Relaxed structures: P4/mmm CoPt(001) on I-42m Cu2CdGeTe4(001)

5 cells of CoPt(001) on 1 of Cu2CdGeTe4(001), with [2-10] along [100]; the film is strained by +3.0% and +3.0% in the plane and −3.3% along its normal. The learned potential PET-MAD placed the film on the substrate, for up to three pairs of terminations. DFT then relaxed up to 6 Å on each side of the interface, with the rest of the substrate held and the rest of the film rigid, and the same atoms of each slab alone.

The slab of I-42m Cu2CdGeTe4(001) alone (4 Cd, 8 Cu, 4 Ge and 16 Te atoms), relaxed in r2SCAN+rVV10:
32
Lattice="6.1527 0 0 0 6.1527 0 0 0 34.56" pbc="T T F"
Cu 3.08 0.031 6.639
Te 4.927 1.585 6.679
Te 1.264 4.595 6.681
Cd 3.074 3.067 8.254
Ge 6.15 6.15 8.37
Te 1.471 1.457 9.98
Te 4.674 4.692 9.978
Cu 3.076 0 11.312
Cu 0 3.076 11.312
Te 4.527 1.626 12.653
Te 1.626 4.527 12.653
Cd 0 0 14.297
Ge 3.076 3.076 14.297
Te 1.626 1.626 15.941
Te 4.527 4.527 15.941
Cu 3.076 0 17.281
Cu 0 3.076 17.281
Te 4.702 1.45 18.622
Te 1.45 4.702 18.622
Ge 0 0 20.266
Cd 3.076 3.076 20.266
Te 1.45 1.45 21.91
Te 4.702 4.702 21.91
Cu 3.076 0 23.25
Cu 0 3.076 23.25
Te 4.552 1.616 24.58
Te 1.604 4.533 24.581
Ge 3.076 3.072 26.197
Cd 0 6.149 26.302
Te 1.825 1.504 27.9
Te 4.326 4.64 27.899
Cu 6.152 3.071 27.952

The strained slab of P4/mmm CoPt(001) alone (20 Co and 20 Pt atoms), relaxed in r2SCAN+rVV10:
40
Lattice="6.1527 0 0 0 6.1527 0 0 0 25.6" pbc="T T F"
Co 4.967 0.874 6.575
Co 1.275 2.104 6.575
Co 3.736 3.335 6.575
Co 0.044 4.565 6.575
Co 2.506 5.796 6.575
Pt 0.66 0.258 8.327
Pt 3.121 1.489 8.327
Pt 5.582 2.719 8.327
Pt 1.89 3.95 8.327
Pt 4.351 5.18 8.327
Co 4.967 0.874 10.106
Co 1.275 2.104 10.106
Co 3.736 3.335 10.106
Co 0.044 4.565 10.106
Co 2.506 5.796 10.106
Pt 0.66 0.258 11.903
Pt 3.121 1.489 11.903
Pt 5.582 2.719 11.903
Pt 1.89 3.95 11.903
Pt 4.351 5.18 11.903
Co 4.967 0.874 13.697
Co 1.275 2.104 13.697
Co 3.736 3.335 13.697
Co 0.044 4.565 13.697
Co 2.506 5.796 13.697
Pt 0.66 0.258 15.492
Pt 3.121 1.489 15.492
Pt 5.582 2.719 15.492
Pt 1.89 3.95 15.492
Pt 4.351 5.18 15.492
Co 4.967 0.874 17.287
Co 1.275 2.104 17.287
Co 3.736 3.335 17.287
Co 0.044 4.565 17.287
Co 2.506 5.796 17.287
Pt 0.66 0.258 19.082
Pt 3.121 1.489 19.082
Pt 5.582 2.719 19.082
Pt 1.89 3.95 19.082
Pt 4.351 5.18 19.082

The interface (4 Cd, 20 Co, 8 Cu, 4 Ge, 20 Pt and 16 Te atoms), relaxed in r2SCAN+rVV10:
72
Lattice="6.1527 0 0 0 6.1527 0 0 0 50.4" pbc="T T F"
Cu 3.08 0.031 7.373
Te 4.927 1.585 7.413
Te 1.264 4.595 7.415
Cd 3.074 3.067 8.988
Ge 6.15 6.15 9.104
Te 1.471 1.457 10.714
Te 4.674 4.692 10.712
Cu 3.076 0 12.046
Cu 0 3.076 12.046
Te 4.527 1.626 13.387
Te 1.626 4.527 13.387
Cd 0 0 15.031
Ge 3.076 3.076 15.031
Te 1.626 1.626 16.675
Te 4.527 4.527 16.675
Cu 3.076 0 18.015
Cu 0 3.076 18.015
Te 4.702 1.45 19.356
Te 1.45 4.702 19.356
Ge 0 0 21
Cd 3.076 3.076 21
Te 1.45 1.45 22.644
Te 4.702 4.702 22.644
Cu 3.076 0 23.984
Cu 0 3.076 23.984
Te 4.485 1.607 25.314
Te 1.633 4.566 25.295
Ge 2.877 2.913 27.028
Cd 0.086 0.259 27.052
Te 5.278 3.807 28.193
Cu 1.289 2.199 28.653
Te 2.611 5.936 28.696
Pt 0.715 0.317 30.462
Pt 3.235 1.581 30.524
Pt 1.995 3.989 30.476
Pt 4.488 5.231 30.482
Pt 5.683 2.737 30.555
Co 0.177 4.605 32.242
Co 2.599 5.869 32.246
Co 5.082 0.911 32.274
Co 1.388 2.129 32.267
Co 3.82 3.396 32.251
Pt 4.457 5.216 34.043
Pt 0.766 0.286 34.072
Pt 3.232 1.534 34.065
Pt 5.692 2.768 34.058
Pt 2.002 3.997 34.063
Co 5.075 0.915 35.844
Co 1.384 2.146 35.844
Co 3.845 3.377 35.844
Co 0.153 4.607 35.844
Co 2.614 5.838 35.844
Pt 0.768 0.3 37.639
Pt 3.229 1.531 37.639
Pt 5.691 2.761 37.639
Pt 1.999 3.992 37.639
Pt 4.46 5.222 37.639
Co 5.075 0.915 39.434
Co 1.384 2.146 39.434
Co 3.845 3.377 39.434
Co 0.153 4.607 39.434
Co 2.614 5.838 39.434
Pt 0.768 0.3 41.228
Pt 3.229 1.531 41.228
Pt 5.691 2.761 41.228
Pt 1.999 3.992 41.228
Pt 4.46 5.222 41.228
Co 5.075 0.915 43.023
Co 1.384 2.146 43.023
Co 3.845 3.377 43.023
Co 0.153 4.607 43.023
Co 2.614 5.838 43.023

The strained slab of P4/mmm CoPt(001) alone (20 Co and 20 Pt atoms), relaxed in r2SCAN+rVV10:
40
Lattice="6.1527 0 0 0 6.1527 0 0 0 25.6" pbc="T T F"
Pt 0.768 0.294 6.586
Pt 3.229 1.525 6.586
Pt 5.69 2.755 6.586
Pt 1.999 3.986 6.586
Pt 4.46 5.216 6.586
Co 5.075 0.91 8.266
Co 1.383 2.14 8.266
Co 3.844 3.371 8.266
Co 0.153 4.601 8.266
Co 2.614 5.832 8.266
Pt 0.768 0.294 10.143
Pt 3.229 1.525 10.143
Pt 5.69 2.755 10.143
Pt 1.999 3.986 10.143
Pt 4.46 5.216 10.143
Co 5.075 0.909 11.903
Co 1.383 2.14 11.903
Co 3.844 3.37 11.903
Co 0.153 4.601 11.903
Co 2.614 5.832 11.903
Pt 0.768 0.294 13.697
Pt 3.229 1.525 13.697
Pt 5.69 2.755 13.697
Pt 1.999 3.986 13.697
Pt 4.46 5.216 13.697
Co 5.075 0.909 15.492
Co 1.383 2.14 15.492
Co 3.844 3.37 15.492
Co 0.153 4.601 15.492
Co 2.614 5.832 15.492
Pt 0.768 0.294 17.287
Pt 3.229 1.525 17.287
Pt 5.69 2.755 17.287
Pt 1.999 3.986 17.287
Pt 4.46 5.216 17.287
Co 5.075 0.909 19.082
Co 1.383 2.14 19.082
Co 3.844 3.37 19.082
Co 0.153 4.601 19.082
Co 2.614 5.832 19.082
